Relaxed surfaces of PbVO3 (P4mm)

Miller indices refer to the conventional cell with roughly a = 3.8 Å, c = 4.7 Å. A slab's termination, or an adsorbate's site, needn't be the most stable one. Unless it was free, the lattice is the bulk crystal's, which may come from another functional.

A (101) slab (24 O, 8 Pb and 8 V atoms), relaxed in r2SCAN+rVV10 with the first 20 atoms held:
40
Lattice="7.0575 0 0 2.986 6.3947 0 0 0 24.79" pbc="T T F"
O 6.023 1.588 10.203
O 3.988 4.786 10.203
O 8.477 3.151 10.259
O 6.441 6.348 10.259
Pb 4.047 2.577 11.141
Pb 9.069 5.774 11.141
V 7.404 2.467 11.309
V 5.368 5.665 11.309
O 1.002 0.638 11.664
O 6.023 3.835 11.664
O 8.059 2.884 13.126
O 6.023 6.082 13.126
O 5.491 1.249 13.182
O 3.455 4.447 13.182
Pb 1.061 0.676 14.064
Pb 6.083 3.873 14.064
V 4.418 0.566 14.232
V 2.382 3.764 14.232
O 3.037 1.934 14.587
O 8.059 5.131 14.587
O 4.229 0.446 7.333
O 6.543 1.919 7.424
O 2.113 3.592 7.383
O 4.528 5.13 7.372
Pb 2.149 1.398 7.976
Pb 7.198 4.553 7.976
V 5.43 1.211 8.363
V 3.442 4.438 8.351
O 4.122 2.578 8.764
O 9.101 5.842 8.764
O 5.142 1.027 16.014
O 3.116 4.231 15.99
O 7.847 2.749 16.129
O 5.796 5.937 16.12
Pb 3.13 1.974 16.924
V 4.478 5.098 16.912
Pb 8.134 5.198 16.924
V 6.557 1.928 16.972
O 0.396 0.139 17.407
O 5.315 3.497 17.407

A (110) slab (36 O, 12 Pb and 12 V atoms), relaxed in r2SCAN+rVV10:
60
Lattice="5.3605 0 0 0 9.1812 0 0 0 30.6416" pbc="T T F"
O 4.527 1.555 7.428
O 0.833 6.146 7.428
Pb 2.978 0.094 8.327
Pb 2.383 4.684 8.327
V 5.314 2.047 8.845
O 0.329 3.727 8.831
V 0.047 6.637 8.845
O 5.031 8.317 8.831
O 1.414 1.354 9.896
O 3.947 5.944 9.896
O 4.022 1.415 10.049
O 1.339 6.006 10.049
O 2.625 3.615 11.211
O 2.736 8.206 11.211
V 2.644 1.969 11.303
Pb 5.342 4.466 11.312
V 2.716 6.559 11.303
Pb 0.018 9.057 11.312
O 1.306 1.434 12.626
O 4.054 6.024 12.626
O 3.988 1.436 12.663
O 1.373 6.026 12.663
V 5.344 1.967 13.985
O 0.001 3.617 14.013
Pb 2.682 4.534 13.978
V 0.016 6.557 13.985
O 5.36 8.208 14.013
Pb 2.678 9.125 13.978
O 1.34 1.392 15.309
O 4.021 1.392 15.338
O 1.34 5.983 15.338
O 4.02 5.983 15.309
O 2.681 3.617 16.633
O 2.68 8.208 16.633
V 2.664 1.967 16.662
Pb 0.002 4.534 16.669
V 2.697 6.557 16.662
Pb 5.359 9.125 16.669
O 1.308 1.436 17.984
O 3.986 1.434 18.021
O 1.374 6.024 18.021
O 4.053 6.026 17.984
V 5.324 1.969 19.344
Pb 2.662 4.466 19.334
V 0.036 6.559 19.344
Pb 2.698 9.057 19.334
O 5.305 3.615 19.436
O 0.056 8.206 19.436
O 1.342 1.415 20.598
O 4.019 6.005 20.598
O 4.094 1.354 20.751
O 1.267 5.944 20.751
V 2.634 2.047 21.801
O 3.01 3.727 21.816
V 2.727 6.637 21.801
O 2.351 8.317 21.816
Pb 0.297 0.093 22.319
Pb 5.064 4.684 22.319
O 1.847 1.555 23.218
O 3.514 6.146 23.218

A (101) slab (48 O, 16 Pb and 16 V atoms, net moment 4 μB), relaxed in r2SCAN+rVV10 with the first 32 atoms held:
80
Lattice="7.0575 0 0 1.0856 12.7895 0 0 0 26.2514" pbc="T T F"
Pb 3.097 2.522 11.141
Pb 5.133 5.719 11.141
Pb 7.168 8.917 11.141
Pb 2.147 12.114 11.141
V 6.454 2.631 11.309
V 1.432 5.828 11.309
V 3.468 9.026 11.309
V 5.504 12.223 11.309
O 5.073 1.263 11.664
O 7.109 4.461 11.664
O 2.087 7.658 11.664
O 4.123 10.856 11.664
O 7.109 2.214 13.126
O 2.087 5.411 13.126
O 4.123 8.609 13.126
O 6.159 11.806 13.126
O 2.505 0.652 13.182
O 4.541 3.849 13.182
O 6.577 7.047 13.182
O 1.555 10.244 13.182
Pb 5.133 1.226 14.064
Pb 7.168 4.423 14.064
Pb 2.147 7.62 14.064
Pb 4.182 10.818 14.064
V 1.432 1.335 14.232
V 3.468 4.532 14.232
V 5.504 7.73 14.232
V 7.54 10.927 14.232
O 2.087 3.165 14.587
O 4.123 6.362 14.587
O 6.159 9.559 14.587
O 1.137 12.757 14.587
O 1.285 1.506 7.271
O 5.357 7.9 7.271
Pb 6.445 0.431 7.394
Pb 3.459 6.825 7.394
O 0.699 6.328 7.454
O 4.771 12.723 7.454
O 5.853 2.729 7.602
O 2.867 9.124 7.602
Pb 1.046 3.555 8.122
Pb 5.118 9.95 8.122
V 2.55 0.629 8.371
V 6.621 7.024 8.371
V 4.69 3.666 8.501
V 1.704 10.061 8.501
O 5.145 5.596 8.651
O 2.159 11.99 8.651
O 3.149 2.532 8.767
O 7.221 8.927 8.767
O 0.438 2.057 10.158
O 2.468 5.164 10.232
O 4.51 8.451 10.158
O 6.539 11.559 10.232
O 3.012 0.305 10.281
O 7.084 6.7 10.281
O 5.062 3.529 10.382
O 2.076 9.923 10.382
O 2.208 0.694 15.963
O 4.249 4.105 15.989
O 6.279 7.088 15.963
O 1.263 10.5 15.989
O 6.961 2.381 16.06
O 3.975 8.775 16.06
O 1.718 5.501 16.368
O 5.79 11.896 16.368
V 5.554 3.08 16.896
V 2.568 9.475 16.896
Pb 1.976 3.274 16.972
Pb 4.278 6.268 16.961
Pb 6.047 9.669 16.972
Pb 1.292 12.663 16.961
V 3.568 0.284 17.09
V 0.582 6.679 17.09
O 4.468 1.753 17.403
O 1.482 8.148 17.403
O 5.989 3.925 18.187
O 3.003 10.32 18.187
O 6.946 6.296 18.477
O 3.96 12.691 18.477

A (100) slab (18 O, 6 Pb and 6 V atoms), relaxed in r2SCAN+rVV10 with the first 10 atoms held:
30
Lattice="4.5906 0 0 0 7.5809 0 0 0 24.0362" pbc="T T F"
O 3.155 0 11.07
O 0.947 1.895 11.07
V 2.597 1.895 11.07
O 3.155 3.79 11.07
O 0.947 5.686 11.07
V 2.597 5.686 11.07
Pb 0.038 0 12.966
O 3.155 1.895 12.966
Pb 0.038 3.79 12.966
O 3.155 5.686 12.966
O 3.123 0 7.189
O 3.123 3.79 7.189
O 0.981 1.895 7.327
O 0.981 5.686 7.327
V 2.608 1.895 7.37
V 2.608 5.686 7.37
Pb 0.052 0 9.072
Pb 0.052 3.79 9.072
O 3.132 1.895 9.17
O 3.132 5.686 9.17
O 3.167 0 14.877
O 0.905 1.895 14.932
V 2.569 1.895 14.88
O 3.167 3.79 14.877
O 0.905 5.686 14.932
V 2.569 5.686 14.88
O 3.142 1.895 16.673
O 3.142 5.686 16.673
Pb 4.434 0 16.778
Pb 4.434 3.79 16.778

A (201) slab (42 O, 14 Pb and 14 V atoms, net moment 2 μB), relaxed in r2SCAN+rVV10 with the first 26 atoms held:
70
Lattice="7.5809 0 0 3.7905 9.9329 0 0 0 26.4755" pbc="T T F"
V 1.895 0.231 11.413
V 5.686 0.231 11.413
O 3.79 0.746 11.626
O 7.581 0.746 11.626
O 5.686 5.713 11.626
O 9.476 5.713 11.626
Pb 3.79 7.075 12.188
Pb 7.581 7.075 12.188
O 1.895 2.949 12.535
O 5.686 2.949 12.535
V 1.895 4.474 13.165
V 5.686 4.474 13.165
O 1.895 0.023 13.378
O 5.686 0.023 13.378
O 3.79 4.99 13.378
O 7.581 4.99 13.378
Pb 3.79 1.385 13.94
Pb 7.581 1.385 13.94
O 5.686 7.192 14.287
O 9.476 7.192 14.287
V 5.686 8.717 14.917
V 9.476 8.717 14.917
O 1.895 4.266 15.13
O 5.686 4.266 15.13
O 3.79 9.233 15.13
O 7.581 9.233 15.13
O 1.895 0.244 7.362
O 5.686 0.108 7.477
V 1.895 1.704 8.036
V 5.686 1.629 8.054
O 3.823 2.203 8.077
O 7.549 2.203 8.077
O 5.686 6.958 8.236
O 9.476 7.084 8.283
Pb 3.747 8.367 8.542
Pb 7.624 8.367 8.542
O 1.895 4.28 9.037
O 5.686 4.365 9.075
V 9.476 5.816 9.635
V 5.686 5.904 9.615
O 1.895 1.47 9.911
O 5.686 1.472 9.926
O 3.837 6.342 9.919
O 7.535 6.342 9.919
Pb 3.79 2.916 10.337
Pb 7.581 2.916 10.337
O 9.476 8.663 10.721
O 5.686 8.652 10.755
Pb 3.787 5.567 15.687
Pb 7.584 5.567 15.687
O 1.895 1.377 16.036
O 5.686 1.371 16.047
V 1.895 2.935 16.643
V 5.686 2.937 16.643
O 3.79 3.465 16.863
O 7.582 3.465 16.863
O 5.686 8.505 16.868
O 9.476 8.514 16.899
Pb 3.78 9.82 17.438
Pb 7.591 9.82 17.438
O 5.686 5.501 17.964
O 9.476 5.455 18.024
V 5.686 7.186 18.217
V 9.476 7.148 18.303
O 1.895 2.678 18.499
O 5.686 2.699 18.494
O 3.895 7.556 18.61
O 7.476 7.556 18.61
Pb 3.779 3.885 19.111
Pb 7.592 3.885 19.111

A (001) slab (54 O, 18 Pb and 18 V atoms), relaxed in r2SCAN+rVV10 with the first 36 atoms held:
90
Lattice="7.5809 0 0 3.7905 11.3714 0 0 0 28.3318" pbc="T T F"
Pb 0 0 11.871
Pb 3.79 0 11.871
Pb 3.79 3.79 11.871
Pb 7.581 3.79 11.871
Pb 3.79 7.581 11.871
Pb 7.581 7.581 11.871
O 1.895 1.895 12.78
O 5.686 1.895 12.78
O 1.895 5.686 12.78
O 5.686 5.686 12.78
O 5.686 9.476 12.78
O 9.476 9.476 12.78
V 1.895 1.895 14.43
V 5.686 1.895 14.43
V 1.895 5.686 14.43
V 5.686 5.686 14.43
V 5.686 9.476 14.43
V 9.476 9.476 14.43
O 1.895 0 14.988
O 5.686 0 14.988
O 3.79 1.895 14.988
O 7.581 1.895 14.988
O 1.895 3.79 14.988
O 5.686 3.79 14.988
O 3.79 5.686 14.988
O 7.581 5.686 14.988
O 5.686 7.581 14.988
O 9.476 7.581 14.988
O 3.79 9.476 14.988
O 7.581 9.476 14.988
Pb 0 0 16.461
Pb 3.79 0 16.461
Pb 3.79 3.79 16.461
Pb 7.581 3.79 16.461
Pb 3.79 7.581 16.461
Pb 7.581 7.581 16.461
Pb 0 0 8.169
Pb 3.79 0 8.169
O 1.895 1.717 8.157
O 5.686 1.717 8.157
O 1.895 5.686 8.245
O 5.686 5.686 8.245
O 5.686 9.654 8.157
O 9.476 9.654 8.157
V 1.895 1.963 9.798
V 5.686 1.963 9.798
V 1.895 5.686 9.812
V 5.686 5.686 9.812
V 5.686 9.408 9.798
V 9.476 9.408 9.798
O 1.895 0 10.336
O 5.686 0 10.336
O 3.79 1.82 10.273
O 7.581 1.82 10.273
O 3.79 9.552 10.273
O 7.581 9.552 10.273
O 1.895 3.734 10.424
O 5.686 3.734 10.424
O 5.686 7.637 10.424
O 9.476 7.637 10.424
O 3.79 5.686 10.51
O 7.581 5.686 10.51
O 1.895 2.003 17.328
O 5.686 2.003 17.328
O 5.686 9.368 17.328
O 9.476 9.368 17.328
O 1.895 5.686 17.513
O 5.686 5.686 17.513
V 1.895 1.786 18.977
V 5.686 1.786 18.977
V 5.686 9.585 18.977
V 9.476 9.585 18.977
V 1.895 5.686 19.148
V 5.686 5.686 19.148
O 1.895 0 19.222
O 5.686 0 19.222
O 3.79 1.969 19.55
O 7.581 1.969 19.55
O 3.79 9.403 19.55
O 7.581 9.403 19.55
O 1.895 3.817 19.762
O 5.686 3.817 19.762
O 3.79 5.686 19.801
O 7.581 5.686 19.801
O 5.686 7.554 19.762
O 9.476 7.554 19.762
Pb 3.79 3.616 21.005
Pb 7.581 3.616 21.005
Pb 3.79 7.755 21.005
Pb 7.581 7.755 21.005
